Relaxed structures from a DFT study of these cases:
- bis(ethylcyclopentadienyl)ruthenium adsorbed on a full inhibitor layer of methanethiol (bound by MeSH → CH3S* + ½ H2; 6.2 per nm²) on bare TiN(100)
- the reaction [CH3S]* + Ru(EtCp)2 → EtCp* + [CH3S]Ru(EtCp) (Ru(EtCp)2 = bis(ethylcyclopentadienyl)ruthenium) at a full inhibitor layer of methanethiol (bound by MeSH → CH3S* + ½ H2; 6.2 per nm²) on bare TiN(100)
- bis(ethylcyclopentadienyl)ruthenium adsorbed on a full inhibitor layer of methanethiol (bound by MeSH → CH3S* + ½ H2; 6.2 per nm²), less one molecule per cell, on bare TiN(100)
- the reaction Ru(EtCp)2 → C14H17Ru* + H* (by C-H scission, on the surface's metal atoms; Ru(EtCp)2 = bis(ethylcyclopentadienyl)ruthenium) at a full inhibitor layer of methanethiol (bound by MeSH → CH3S* + ½ H2; 6.2 per nm²), less one molecule per cell, on bare TiN(100)
- the reaction [CH3S]* + Ru(EtCp)2 → EtCp* + [CH3S]Ru(EtCp) (Ru(EtCp)2 = bis(ethylcyclopentadienyl)ruthenium) at a full inhibitor layer of methanethiol (bound by MeSH → CH3S* + ½ H2; 6.2 per nm²), less one molecule per cell, on bare TiN(100)

They can include metastable forms and reference structures, such as a clean host or a free molecule. Learned potentials proposed many of the starting structures, and made any amorphous part.

A slab (C25H51N80RuS11Ti80), relaxed in r2SCAN+rVV10 with the first 80 atoms held:
248
Lattice="13.3585 0 0 0 13.3585 0 0 0 30" pbc="T T F"
N 0 0 6
N 6.679 0 6
Ti 4.676 0.668 6
Ti 11.355 0.668 6
N 2.672 1.336 6
N 9.351 1.336 6
Ti 0.668 2.004 6
Ti 7.347 2.004 6
N 5.343 2.672 6
N 12.023 2.672 6
Ti 3.34 3.34 6
Ti 10.019 3.34 6
N 1.336 4.008 6
N 8.015 4.008 6
Ti 6.011 4.676 6
Ti 12.691 4.676 6
N 4.008 5.343 6
N 10.687 5.343 6
Ti 2.004 6.011 6
Ti 8.683 6.011 6
N 0 6.679 6
N 6.679 6.679 6
Ti 4.676 7.347 6
Ti 11.355 7.347 6
N 2.672 8.015 6
N 9.351 8.015 6
Ti 0.668 8.683 6
Ti 7.347 8.683 6
N 5.343 9.351 6
N 12.023 9.351 6
Ti 3.34 10.019 6
Ti 10.019 10.019 6
N 1.336 10.687 6
N 8.015 10.687 6
Ti 6.011 11.355 6
Ti 12.691 11.355 6
N 4.008 12.023 6
N 10.687 12.023 6
Ti 2.004 12.691 6
Ti 8.683 12.691 6
Ti 0 0 8.112
Ti 6.679 0 8.112
N 4.676 0.668 8.112
N 11.355 0.668 8.112
Ti 2.672 1.336 8.112
Ti 9.351 1.336 8.112
N 0.668 2.004 8.112
N 7.347 2.004 8.112
Ti 5.343 2.672 8.112
Ti 12.023 2.672 8.112
N 3.34 3.34 8.112
N 10.019 3.34 8.112
Ti 1.336 4.008 8.112
Ti 8.015 4.008 8.112
N 6.011 4.676 8.112
N 12.691 4.676 8.112
Ti 4.008 5.343 8.112
Ti 10.687 5.343 8.112
N 2.004 6.011 8.112
N 8.683 6.011 8.112
Ti 0 6.679 8.112
Ti 6.679 6.679 8.112
N 4.676 7.347 8.112
N 11.355 7.347 8.112
Ti 2.672 8.015 8.112
Ti 9.351 8.015 8.112
N 0.668 8.683 8.112
N 7.347 8.683 8.112
Ti 5.343 9.351 8.112
Ti 12.023 9.351 8.112
N 3.34 10.019 8.112
N 10.019 10.019 8.112
Ti 1.336 10.687 8.112
Ti 8.015 10.687 8.112
N 6.011 11.355 8.112
N 12.691 11.355 8.112
Ti 4.008 12.023 8.112
Ti 10.687 12.023 8.112
N 2.004 12.691 8.112
N 8.683 12.691 8.112
N 6.681 0.017 10.246
Ti 11.349 0.598 10.21
Ti 4.635 0.712 10.215
N 9.354 1.327 10.243
Ti 0.71 1.974 10.225
Ti 7.365 2.051 10.219
N 5.355 2.686 10.249
Ti 3.346 3.339 10.244
Ti 10.006 3.364 10.225
Ti 6.012 4.677 10.214
Ti 12.672 4.675 10.242
Ti 1.988 6.014 10.243
Ti 8.714 5.953 10.23
N 6.681 6.688 10.239
Ti 11.359 7.335 10.22
Ti 4.629 7.382 10.23
N 9.352 8.016 10.243
Ti 7.346 8.712 10.187
Ti 3.341 10.016 10.237
Ti 10.034 10.077 10.228
Ti 12.681 11.344 10.24
Ti 5.991 11.366 10.22
N 10.699 12.011 10.215
Ti 8.722 12.648 10.197
Ti 2.002 12.689 10.244
N 0 13.342 10.245
N 2.672 1.337 10.281
N 12.024 2.65 10.25
N 1.333 3.998 10.271
N 8.017 4.012 10.291
N 10.691 5.338 10.289
N 4.002 5.357 10.263
N 13.349 6.67 10.262
N 2.663 8.016 10.287
Ti 0.685 8.664 10.257
N 12.024 9.345 10.259
N 5.347 9.365 10.255
N 1.336 10.677 10.281
N 8.007 10.691 10.269
N 4.002 12.039 10.261
Ti 6.676 0.014 12.212
Ti 9.357 1.254 12.246
Ti 12.009 2.661 12.222
Ti 6.679 6.685 12.203
Ti 9.344 8.012 12.209
N 7.383 8.645 12.205
N 8.69 12.667 12.24
N 11.305 0.632 12.255
N 4.72 0.731 12.256
N 0.64 1.953 12.271
N 7.4 1.966 12.305
Ti 5.374 2.727 12.345
N 10.048 3.276 12.278
N 3.4 3.36 12.321
N 12.689 4.589 12.322
N 6.007 4.753 12.255
N 1.946 5.992 12.296
N 4.715 7.406 12.311
N 11.303 7.381 12.264
N 0.636 8.637 12.333
N 3.405 10.045 12.279
N 9.972 10.049 12.307
N 12.706 11.336 12.316
N 5.99 11.445 12.285
N 1.965 12.679 12.334
Ti -0.001 13.311 12.347
Ti 1.367 3.939 12.366
Ti 3.968 5.396 12.366
N 8.669 6.049 12.352
Ti 13.325 6.658 12.362
Ti 5.375 9.402 12.354
Ti 12.006 9.395 12.365
Ti 1.389 10.613 12.386
Ti 8.008 10.699 12.381
Ti 3.995 12.096 12.362
Ti 8.022 3.983 12.641
Ti 2.691 1.338 12.707
Ti 10.7 5.346 12.665
Ti 2.697 8.002 12.703
Ti 10.763 12.017 13.005
H 12.482 2.26 14.483
S 6.322 3.531 14.545
S 6.746 9.666 14.487
S 3.795 0.031 14.578
S 1.704 2.645 14.596
S 9.513 4.326 14.623
S 3.198 6.339 14.582
S 12.098 6.402 14.567
S 2.335 9.609 14.591
S 11.596 10.162 14.69
S 12.544 13.183 14.687
H 9.973 8.343 14.753
S 9.186 12.706 14.76
H 10.858 1.557 14.876
C 11.934 1.494 15.047
H 5.357 7.35 15.043
H 7.374 1.411 15.076
H 8.327 6.386 15.063
H 13.24 4.349 15.165
H 5.842 11.789 15.222
H 3.82 3.607 15.283
C 10.166 9.256 15.329
H 9.284 9.894 15.311
H 1.757 12.32 15.331
H 0.394 8.378 15.369
C 6.872 2.199 15.64
C 4.566 6.887 15.635
C 12.767 5.167 15.706
C 8.815 5.623 15.675
C 6.094 10.842 15.698
C 2.945 3.201 15.786
C 1.22 8.914 15.835
C 2.611 12.793 15.81
H 12.145 1.73 16.091
H 6 1.779 16.143
H 4.964 6.019 16.161
H 5.196 10.419 16.152
H 11.959 4.776 16.327
H 8.074 5.18 16.34
H 0.155 5.651 16.338
H 9.604 6.091 16.264
H 2.259 0.281 16.4
H 3.242 2.348 16.397
H 7.572 2.6 16.374
H 2.498 3.973 16.413
H 4.203 7.624 16.354
H 10.37 8.94 16.353
H 0.821 9.73 16.437
H 1.794 8.23 16.463
H 6.85 11.008 16.466
H 3.116 12.069 16.45
C 9.802 12.644 16.467
H 10.394 11.742 16.624
H 10.426 0.15 16.69
H 7.934 8.217 16.667
H 8.937 12.65 17.132
H 11.5 7.156 17.221
C 7.854 8.319 17.738
H 12.115 9.704 17.886
H 8.709 10.357 18.116
C 11.276 7.106 18.279
H 6.913 6.389 18.372
H 10.385 5.063 18.536
C 8.248 9.46 18.504
C 7.303 7.36 18.639
H 0.843 8.561 18.759
C 12.229 9.448 18.945
C 10.695 6.001 18.973
H 0.87 10.302 19.062
Ru 9.388 7.738 19.184
C 11.533 8.154 19.222
C 0.356 9.371 19.305
H 11.754 10.251 19.516
C 7.941 9.216 19.882
C 7.356 7.91 19.957
C 10.597 6.354 20.354
H 0.486 9.176 20.371
C 11.116 7.676 20.506
H 9.047 10.758 20.821
H 7.019 7.419 20.857
C 8.129 10.191 21.002
H 7.311 10.921 20.97
H 10.2 5.731 21.142
H 11.188 8.23 21.431
H 8.95 8.784 22.427
C 8.174 9.55 22.383
H 7.223 9.076 22.629
H 8.379 10.295 23.152

A slab (C25H51N80RuS11Ti80), relaxed in r2SCAN+rVV10 with the first 80 atoms held:
248
Lattice="13.3585 0 0 0 13.3585 0 0 0 30" pbc="T T F"
N 0 0 6
N 6.679 0 6
Ti 4.676 0.668 6
Ti 11.355 0.668 6
N 2.672 1.336 6
N 9.351 1.336 6
Ti 0.668 2.004 6
Ti 7.347 2.004 6
N 5.343 2.672 6
N 12.023 2.672 6
Ti 3.34 3.34 6
Ti 10.019 3.34 6
N 1.336 4.008 6
N 8.015 4.008 6
Ti 6.011 4.676 6
Ti 12.691 4.676 6
N 4.008 5.343 6
N 10.687 5.343 6
Ti 2.004 6.011 6
Ti 8.683 6.011 6
N 0 6.679 6
N 6.679 6.679 6
Ti 4.676 7.347 6
Ti 11.355 7.347 6
N 2.672 8.015 6
N 9.351 8.015 6
Ti 0.668 8.683 6
Ti 7.347 8.683 6
N 5.343 9.351 6
N 12.023 9.351 6
Ti 3.34 10.019 6
Ti 10.019 10.019 6
N 1.336 10.687 6
N 8.015 10.687 6
Ti 6.011 11.355 6
Ti 12.691 11.355 6
N 4.008 12.023 6
N 10.687 12.023 6
Ti 2.004 12.691 6
Ti 8.683 12.691 6
Ti 0 0 8.112
Ti 6.679 0 8.112
N 4.676 0.668 8.112
N 11.355 0.668 8.112
Ti 2.672 1.336 8.112
Ti 9.351 1.336 8.112
N 0.668 2.004 8.112
N 7.347 2.004 8.112
Ti 5.343 2.672 8.112
Ti 12.023 2.672 8.112
N 3.34 3.34 8.112
N 10.019 3.34 8.112
Ti 1.336 4.008 8.112
Ti 8.015 4.008 8.112
N 6.011 4.676 8.112
N 12.691 4.676 8.112
Ti 4.008 5.343 8.112
Ti 10.687 5.343 8.112
N 2.004 6.011 8.112
N 8.683 6.011 8.112
Ti 0 6.679 8.112
Ti 6.679 6.679 8.112
N 4.676 7.347 8.112
N 11.355 7.347 8.112
Ti 2.672 8.015 8.112
Ti 9.351 8.015 8.112
N 0.668 8.683 8.112
N 7.347 8.683 8.112
Ti 5.343 9.351 8.112
Ti 12.023 9.351 8.112
N 3.34 10.019 8.112
N 10.019 10.019 8.112
Ti 1.336 10.687 8.112
Ti 8.015 10.687 8.112
N 6.011 11.355 8.112
N 12.691 11.355 8.112
Ti 4.008 12.023 8.112
Ti 10.687 12.023 8.112
N 2.004 12.691 8.112
N 8.683 12.691 8.112
N 6.68 0.02 10.243
Ti 11.355 0.594 10.204
Ti 4.634 0.707 10.218
N 9.355 1.329 10.231
Ti 0.71 1.966 10.221
Ti 7.356 2.057 10.211
N 12.024 2.65 10.245
N 5.352 2.687 10.249
Ti 3.348 3.338 10.244
Ti 10.004 3.379 10.21
Ti 6.012 4.68 10.217
Ti 12.677 4.677 10.232
Ti 1.992 6.012 10.239
Ti 8.708 5.963 10.236
N 6.682 6.696 10.247
Ti 11.356 7.333 10.22
Ti 4.633 7.384 10.234
N 9.351 8.018 10.245
Ti 0.693 8.658 10.247
Ti 7.353 8.732 10.198
Ti 3.345 10.02 10.242
Ti 10.014 10.076 10.232
Ti 12.682 11.336 10.238
Ti 6.01 11.36 10.222
N 10.699 12.009 10.225
Ti 8.713 12.635 10.19
N 2.671 1.334 10.288
N 1.335 3.994 10.269
N 8.014 4.018 10.288
N 10.69 5.341 10.289
N 4.004 5.357 10.264
N 13.351 6.668 10.258
N 2.667 8.016 10.29
N 12.021 9.341 10.257
N 5.348 9.365 10.252
N 1.337 10.675 10.281
N 8.006 10.694 10.271
N 4.005 12.038 10.267
Ti 1.995 12.688 10.254
N 13.356 13.337 10.25
Ti 6.682 0.021 12.207
Ti 9.368 1.289 12.196
Ti 12.019 2.662 12.205
Ti 6.677 6.685 12.21
Ti 9.341 8.025 12.223
N 7.389 8.673 12.237
N 8.695 12.697 12.207
N 11.301 0.639 12.266
N 4.722 0.729 12.259
N 0.626 1.944 12.267
N 7.403 1.974 12.298
Ti 5.369 2.725 12.345
N 10.047 3.278 12.262
N 3.396 3.357 12.328
N 12.692 4.579 12.306
N 6.006 4.757 12.265
N 1.946 5.986 12.293
N 4.714 7.406 12.314
N 11.31 7.37 12.261
N 0.635 8.628 12.328
Ti 5.377 9.4 12.348
N 3.404 10.046 12.287
N 9.952 10.05 12.274
N 12.694 11.315 12.314
N 6.012 11.443 12.299
N 1.958 12.672 12.342
Ti 1.366 3.932 12.363
Ti 3.965 5.393 12.367
N 8.666 6.054 12.356
Ti 13.333 6.637 12.358
Ti 12.043 9.363 12.353
Ti 1.392 10.62 12.386
Ti 3.99 12.094 12.366
Ti 13.323 13.312 12.357
Ti 8.014 3.986 12.636
Ti 10.7 5.345 12.644
Ti 7.997 10.732 12.615
Ti 2.683 1.326 12.695
Ti 2.693 8.001 12.702
Ti 10.728 11.942 12.936
H 10.168 7.908 14.548
S 3.78 0.025 14.583
H 11.225 1.725 14.582
S 1.648 2.611 14.583
S 6.328 3.489 14.555
S 9.525 4.298 14.605
S 3.177 6.32 14.583
S 12.148 6.335 14.563
S 2.314 9.603 14.596
S 6.608 9.606 14.551
S 8.906 12.235 14.628
S 11.49 9.942 14.672
S 12.408 12.955 14.683
H 9.138 9.382 14.751
H 7.455 1.385 14.989
C 10.067 8.887 15.032
H 12.976 4.133 15.129
H 8.352 6.35 15.121
H 5.347 7.282 15.085
C 11.753 1.144 15.347
H 3.759 3.575 15.279
H 1.699 12.361 15.284
H 0.397 8.344 15.395
H 5.953 11.773 15.414
C 6.918 2.124 15.588
H 12.577 1.737 15.744
C 12.765 5.053 15.672
C 8.827 5.556 15.703
C 4.538 6.832 15.662
C 5.855 10.741 15.749
C 2.884 3.167 15.782
H 4.796 10.493 15.841
C 2.559 12.8 15.785
C 1.2 8.921 15.851
H 11.034 0.923 16.137
H 6.059 1.642 16.058
H 0.328 5.407 16.137
H 10.025 8.684 16.106
H 4.911 5.951 16.186
H 7.595 2.513 16.35
H 8.071 5.085 16.33
H 9.609 5.987 16.328
C 9.232 11.7 16.332
H 2.223 0.287 16.385
H 3.185 2.315 16.392
H 2.437 3.937 16.41
H 12.015 4.86 16.438
H 4.181 7.569 16.383
H 0.767 9.747 16.415
H 3.026 12.051 16.424
H 1.782 8.279 16.515
H 8.865 10.689 16.498
H 10.305 11.73 16.523
H 6.347 10.612 16.713
H 7.726 8.179 16.84
H 8.711 12.387 17.001
H 11.482 7.357 17.109
H 11.736 9.972 17.508
C 7.71 8.134 17.92
C 11.329 7.364 18.181
H 7.258 5.979 18.341
H 8.099 10.26 18.534
H 10.814 5.23 18.65
C 11.935 9.866 18.579
C 7.448 6.974 18.713
H 13.027 9.909 18.683
C 7.899 9.236 18.814
C 10.995 6.238 18.994
C 11.478 8.513 19.025
H 11.686 11.983 18.959
Ru 9.431 7.739 19.214
H 10.23 11.014 19.248
C 11.317 11.03 19.343
C 7.48 7.363 20.088
C 7.766 8.765 20.16
C 10.939 6.681 20.352
C 11.234 8.081 20.37
H 11.56 10.986 20.407
H 7.33 6.711 20.936
H 6.065 10.812 20.906
H 10.706 6.07 21.211
H 11.262 8.705 21.25
H 8.526 10.414 21.262
C 7.802 9.604 21.396
C 6.426 10.187 21.725
H 5.696 9.391 21.88
H 8.16 9 22.234
H 6.462 10.798 22.629

A slab (C11H33N80S11Ti80), relaxed in r2SCAN+rVV10 with the first 80 atoms held:
215
Lattice="13.3585 0 0 0 13.3585 0 0 0 25" pbc="T T F"
N 0 0 6
N 6.679 0 6
Ti 4.676 0.668 6
Ti 11.355 0.668 6
N 2.672 1.336 6
N 9.351 1.336 6
Ti 0.668 2.004 6
Ti 7.347 2.004 6
N 5.343 2.672 6
N 12.023 2.672 6
Ti 3.34 3.34 6
Ti 10.019 3.34 6
N 1.336 4.008 6
N 8.015 4.008 6
Ti 6.011 4.676 6
Ti 12.691 4.676 6
N 4.008 5.343 6
N 10.687 5.343 6
Ti 2.004 6.011 6
Ti 8.683 6.011 6
N 0 6.679 6
N 6.679 6.679 6
Ti 4.676 7.347 6
Ti 11.355 7.347 6
N 2.672 8.015 6
N 9.351 8.015 6
Ti 0.668 8.683 6
Ti 7.347 8.683 6
N 5.343 9.351 6
N 12.023 9.351 6
Ti 3.34 10.019 6
Ti 10.019 10.019 6
N 1.336 10.687 6
N 8.015 10.687 6
Ti 6.011 11.355 6
Ti 12.691 11.355 6
N 4.008 12.023 6
N 10.687 12.023 6
Ti 2.004 12.691 6
Ti 8.683 12.691 6
Ti 0 0 8.112
Ti 6.679 0 8.112
N 4.676 0.668 8.112
N 11.355 0.668 8.112
Ti 2.672 1.336 8.112
Ti 9.351 1.336 8.112
N 0.668 2.004 8.112
N 7.347 2.004 8.112
Ti 5.343 2.672 8.112
Ti 12.023 2.672 8.112
N 3.34 3.34 8.112
N 10.019 3.34 8.112
Ti 1.336 4.008 8.112
Ti 8.015 4.008 8.112
N 6.011 4.676 8.112
N 12.691 4.676 8.112
Ti 4.008 5.343 8.112
Ti 10.687 5.343 8.112
N 2.004 6.011 8.112
N 8.683 6.011 8.112
Ti 0 6.679 8.112
Ti 6.679 6.679 8.112
N 4.676 7.347 8.112
N 11.355 7.347 8.112
Ti 2.672 8.015 8.112
Ti 9.351 8.015 8.112
N 0.668 8.683 8.112
N 7.347 8.683 8.112
Ti 5.343 9.351 8.112
Ti 12.023 9.351 8.112
N 3.34 10.019 8.112
N 10.019 10.019 8.112
Ti 1.336 10.687 8.112
Ti 8.015 10.687 8.112
N 6.011 11.355 8.112
N 12.691 11.355 8.112
Ti 4.008 12.023 8.112
Ti 10.687 12.023 8.112
N 2.004 12.691 8.112
N 8.683 12.691 8.112
N 6.681 0.019 10.244
Ti 11.355 0.593 10.204
Ti 4.634 0.706 10.218
N 9.355 1.329 10.231
Ti 0.711 1.967 10.22
Ti 7.356 2.057 10.211
N 12.023 2.65 10.245
N 5.352 2.687 10.249
Ti 3.348 3.338 10.243
Ti 10.004 3.379 10.209
Ti 6.012 4.68 10.217
Ti 12.676 4.677 10.232
Ti 1.992 6.012 10.238
Ti 8.707 5.962 10.235
N 6.682 6.696 10.247
Ti 11.357 7.334 10.22
Ti 4.633 7.384 10.234
N 9.35 8.018 10.244
Ti 0.693 8.659 10.247
Ti 7.352 8.733 10.198
Ti 3.346 10.021 10.242
Ti 10.014 10.076 10.233
Ti 12.681 11.336 10.238
Ti 6.011 11.359 10.223
N 10.698 12.008 10.225
Ti 8.713 12.633 10.191
N 13.356 13.337 10.25
N 2.672 1.334 10.287
N 1.335 3.994 10.268
N 8.014 4.018 10.288
N 10.689 5.342 10.289
N 4.004 5.357 10.263
N 13.351 6.668 10.258
N 2.667 8.016 10.29
N 12.02 9.341 10.258
N 5.348 9.366 10.252
N 1.337 10.676 10.281
N 8.007 10.694 10.271
N 4.006 12.038 10.267
Ti 1.995 12.688 10.253
Ti 6.685 0.02 12.209
Ti 9.369 1.289 12.195
Ti 12.018 2.662 12.204
Ti 6.677 6.684 12.21
Ti 9.34 8.023 12.218
N 7.388 8.672 12.237
N 8.697 12.696 12.21
N 11.301 0.639 12.265
N 4.723 0.729 12.26
N 0.626 1.945 12.266
N 7.403 1.974 12.298
Ti 5.37 2.725 12.346
N 10.047 3.278 12.261
N 3.395 3.357 12.327
N 12.691 4.579 12.306
N 6.007 4.756 12.265
N 1.945 5.986 12.289
N 4.714 7.405 12.315
N 11.31 7.371 12.261
N 0.635 8.629 12.328
Ti 5.379 9.4 12.35
N 3.404 10.047 12.286
N 9.951 10.045 12.283
N 12.694 11.317 12.314
N 6.014 11.442 12.302
N 1.958 12.673 12.341
Ti 1.366 3.931 12.362
Ti 3.964 5.394 12.365
N 8.666 6.054 12.357
Ti 13.334 6.639 12.359
Ti 12.042 9.365 12.355
Ti 1.392 10.619 12.385
Ti 3.99 12.096 12.366
Ti 13.324 13.313 12.356
Ti 8.014 3.987 12.637
Ti 10.702 5.345 12.645
Ti 7.999 10.728 12.627
Ti 2.682 1.328 12.694
Ti 2.693 8.002 12.698
Ti 10.73 11.943 12.943
H 10.168 7.945 14.549
S 3.776 0.03 14.581
H 11.228 1.74 14.568
S 1.649 2.615 14.582
S 6.333 3.491 14.555
S 9.536 4.291 14.605
S 3.165 6.321 14.577
S 12.15 6.342 14.562
S 2.316 9.606 14.596
S 6.615 9.606 14.558
S 8.901 12.229 14.635
S 11.516 9.966 14.674
S 12.41 12.97 14.681
H 9.167 9.41 14.87
H 7.45 1.381 14.984
H 12.965 4.136 15.129
H 5.34 7.264 15.086
C 10.109 8.904 15.076
H 8.389 6.352 15.167
C 11.753 1.161 15.337
H 3.764 3.574 15.271
H 1.7 12.358 15.282
H 0.402 8.343 15.388
H 5.933 11.786 15.361
C 6.919 2.123 15.585
H 12.576 1.754 15.736
C 12.777 5.062 15.669
C 8.872 5.548 15.727
C 4.516 6.841 15.662
C 5.852 10.763 15.727
C 2.888 3.171 15.777
C 1.205 8.916 15.848
H 4.797 10.505 15.832
C 2.555 12.806 15.783
H 11.03 0.942 16.125
H 6.06 1.646 16.057
H 0.355 5.409 16.107
H 10.147 8.658 16.139
H 4.868 5.97 16.215
H 7.602 2.505 16.346
H 9.692 5.963 16.314
C 9.208 11.705 16.349
H 2.21 0.296 16.375
H 3.187 2.32 16.391
H 2.446 3.945 16.403
H 8.135 5.085 16.382
H 4.157 7.604 16.354
H 0.773 9.736 16.422
H 3.025 12.065 16.429
H 12.041 4.882 16.453
H 1.789 8.267 16.502
H 8.75 10.736 16.543
H 10.281 11.646 16.525
H 6.352 10.678 16.692
H 8.757 12.45 17.005

A slab (C25H51N80RuS11Ti80), relaxed in r2SCAN+rVV10 with the first 80 atoms held:
248
Lattice="13.3585 0 0 0 13.3585 0 0 0 30" pbc="T T F"
N 0 0 6
N 6.679 0 6
Ti 4.676 0.668 6
Ti 11.355 0.668 6
N 2.672 1.336 6
N 9.351 1.336 6
Ti 0.668 2.004 6
Ti 7.347 2.004 6
N 5.343 2.672 6
N 12.023 2.672 6
Ti 3.34 3.34 6
Ti 10.019 3.34 6
N 1.336 4.008 6
N 8.015 4.008 6
Ti 6.011 4.676 6
Ti 12.691 4.676 6
N 4.008 5.343 6
N 10.687 5.343 6
Ti 2.004 6.011 6
Ti 8.683 6.011 6
N 0 6.679 6
N 6.679 6.679 6
Ti 4.676 7.347 6
Ti 11.355 7.347 6
N 2.672 8.015 6
N 9.351 8.015 6
Ti 0.668 8.683 6
Ti 7.347 8.683 6
N 5.343 9.351 6
N 12.023 9.351 6
Ti 3.34 10.019 6
Ti 10.019 10.019 6
N 1.336 10.687 6
N 8.015 10.687 6
Ti 6.011 11.355 6
Ti 12.691 11.355 6
N 4.008 12.023 6
N 10.687 12.023 6
Ti 2.004 12.691 6
Ti 8.683 12.691 6
Ti 0 0 8.112
Ti 6.679 0 8.112
N 4.676 0.668 8.112
N 11.355 0.668 8.112
Ti 2.672 1.336 8.112
Ti 9.351 1.336 8.112
N 0.668 2.004 8.112
N 7.347 2.004 8.112
Ti 5.343 2.672 8.112
Ti 12.023 2.672 8.112
N 3.34 3.34 8.112
N 10.019 3.34 8.112
Ti 1.336 4.008 8.112
Ti 8.015 4.008 8.112
N 6.011 4.676 8.112
N 12.691 4.676 8.112
Ti 4.008 5.343 8.112
Ti 10.687 5.343 8.112
N 2.004 6.011 8.112
N 8.683 6.011 8.112
Ti 0 6.679 8.112
Ti 6.679 6.679 8.112
N 4.676 7.347 8.112
N 11.355 7.347 8.112
Ti 2.672 8.015 8.112
Ti 9.351 8.015 8.112
N 0.668 8.683 8.112
N 7.347 8.683 8.112
Ti 5.343 9.351 8.112
Ti 12.023 9.351 8.112
N 3.34 10.019 8.112
N 10.019 10.019 8.112
Ti 1.336 10.687 8.112
Ti 8.015 10.687 8.112
N 6.011 11.355 8.112
N 12.691 11.355 8.112
Ti 4.008 12.023 8.112
Ti 10.687 12.023 8.112
N 2.004 12.691 8.112
N 8.683 12.691 8.112
Ti 11.341 0.597 10.218
Ti 4.633 0.699 10.22
N 9.351 1.331 10.247
Ti 0.708 1.97 10.224
Ti 7.365 2.054 10.23
N 5.35 2.685 10.25
Ti 10.004 3.371 10.221
Ti 6.022 4.681 10.182
Ti 12.678 4.673 10.235
Ti 1.993 6.012 10.236
Ti 8.714 5.955 10.223
N 6.683 6.691 10.242
Ti 11.36 7.33 10.216
Ti 4.632 7.374 10.234
N 9.354 8.017 10.242
Ti 0.69 8.662 10.245
Ti 7.344 8.71 10.191
Ti 3.345 10.017 10.234
Ti 10.028 10.079 10.232
Ti 12.679 11.344 10.236
Ti 5.999 11.371 10.233
N 10.694 12.012 10.218
Ti 1.999 12.69 10.243
Ti 8.715 12.653 10.21
N 13.354 13.343 10.243
N 6.681 0.022 10.257
N 2.672 1.337 10.285
N 12.021 2.649 10.252
Ti 3.341 3.343 10.254
N 1.334 3.995 10.27
N 8.023 4.013 10.276
N 10.694 5.338 10.284
N 4 5.356 10.27
N 13.353 6.668 10.254
N 2.668 8.016 10.284
N 12.023 9.343 10.251
N 5.349 9.363 10.256
N 1.335 10.677 10.276
N 8.006 10.693 10.282
N 4.002 12.036 10.263
Ti 6.667 0.023 12.235
Ti 9.342 1.28 12.239
Ti 12.008 2.658 12.219
N 6.026 4.72 12.156
Ti 6.675 6.666 12.225
Ti 9.344 8.008 12.208
N 7.389 8.636 12.197
N 11.298 0.637 12.268
N 4.716 0.735 12.269
N 0.633 1.949 12.274
Ti 5.391 2.741 12.291
N 10.041 3.292 12.279
N 3.401 3.367 12.328
N 12.691 4.586 12.317
N 1.952 5.987 12.282
Ti 13.342 6.654 12.349
N 4.716 7.392 12.326
N 11.311 7.375 12.26
N 0.643 8.633 12.322
Ti 12.018 9.376 12.347
N 3.403 10.038 12.277
N 9.973 10.044 12.303
N 12.705 11.33 12.308
N 5.991 11.442 12.309
N 1.954 12.673 12.32
N 8.682 12.684 12.274
Ti 13.349 13.314 12.345
N 7.379 2.02 12.368
Ti 1.373 3.932 12.367
Ti 3.964 5.403 12.392
N 8.681 6.041 12.353
Ti 5.377 9.386 12.354
Ti 1.384 10.621 12.377
Ti 8.007 10.702 12.406
Ti 3.992 12.084 12.363
Ti 2.685 1.327 12.7
Ti 8.047 4.056 12.696
Ti 10.732 5.346 12.675
Ti 2.686 8.018 12.705
Ti 10.772 11.988 13.014
S 6.303 4.395 14.546
S 6.728 9.557 14.486
H 12.407 2.201 14.559
S 1.712 2.64 14.597
S 3.078 6.395 14.588
S 12.189 6.423 14.554
S 2.325 9.644 14.591
S 3.716 13.341 14.578
S 9.637 4.313 14.664
H 9.985 8.292 14.662
S 11.636 10.087 14.661
S 12.554 13.123 14.68
H 6.632 0.256 14.844
S 9.266 12.478 14.838
H 10.831 1.435 14.993
C 11.913 1.4 15.124
H 3.846 3.625 15.17
H 13.169 4.297 15.181
H 5.245 7.293 15.209
H 5.632 11.574 15.244
C 10.232 9.144 15.304
H 1.669 12.284 15.338
H 5.873 1.736 15.435
H 8.401 6.251 15.445
H 0.416 8.406 15.434
H 9.36 9.788 15.402
H 7.636 1.532 15.529
C 6.675 1.025 15.624
C 3.016 3.188 15.724
C 12.865 5.203 15.702
C 4.337 7.005 15.736
C 5.983 10.654 15.71
C 9.217 5.639 15.833
C 2.524 12.763 15.806
C 1.225 8.99 15.872
H 10.102 6.258 15.968
H 12.156 1.601 16.169
H 0.382 5.636 16.187
H 5.131 10.149 16.168
H 3.37 2.324 16.289
C 6.572 4.123 16.323
H 3.946 7.874 16.267
H 10.514 8.729 16.273
H 2.173 0.264 16.381
H 2.604 3.937 16.401
H 12.107 4.958 16.448
H 4.565 6.211 16.447
H 0.801 9.828 16.425
H 7.452 3.519 16.526
H 1.811 8.359 16.542
H 6.726 10.891 16.469
H 10.893 11.739 16.493
H 3.028 12.051 16.461
C 9.957 12.294 16.511
H 5.699 3.612 16.728
H 6.669 5.09 16.815
H 8.926 5.201 16.785
H 10.135 13.286 16.931
C 6.52 0.351 16.984
H 5.556 13.194 17.024
H 9.227 11.778 17.137
H 7.294 12.945 17.09
C 6.623 1.306 18.126
H 8.832 1.614 18.307
H 4.214 10.544 18.41
C 7.837 1.86 18.648
H 4.493 1.711 18.68
H 6.601 11.067 18.732
C 5.542 1.914 18.843
H 4.355 12.264 18.806
C 4.501 11.252 19.19
C 5.949 11.041 19.611
C 7.507 2.797 19.675
C 6.084 2.829 19.797
H 6.059 10.036 20.038
H 3.818 11.111 20.03
Ru 6.796 0.814 20.241
H 8.206 3.377 20.257
H 8.667 11.934 20.326
H 5.52 3.439 20.486
C 6.45 12.045 20.602
C 7.825 12.358 20.853
C 5.669 12.817 21.523
H 4.593 12.813 21.597
C 7.891 13.31 21.917
C 6.554 0.236 22.331
H 8.79 0.376 22.334
H 6.265 0.915 23.117
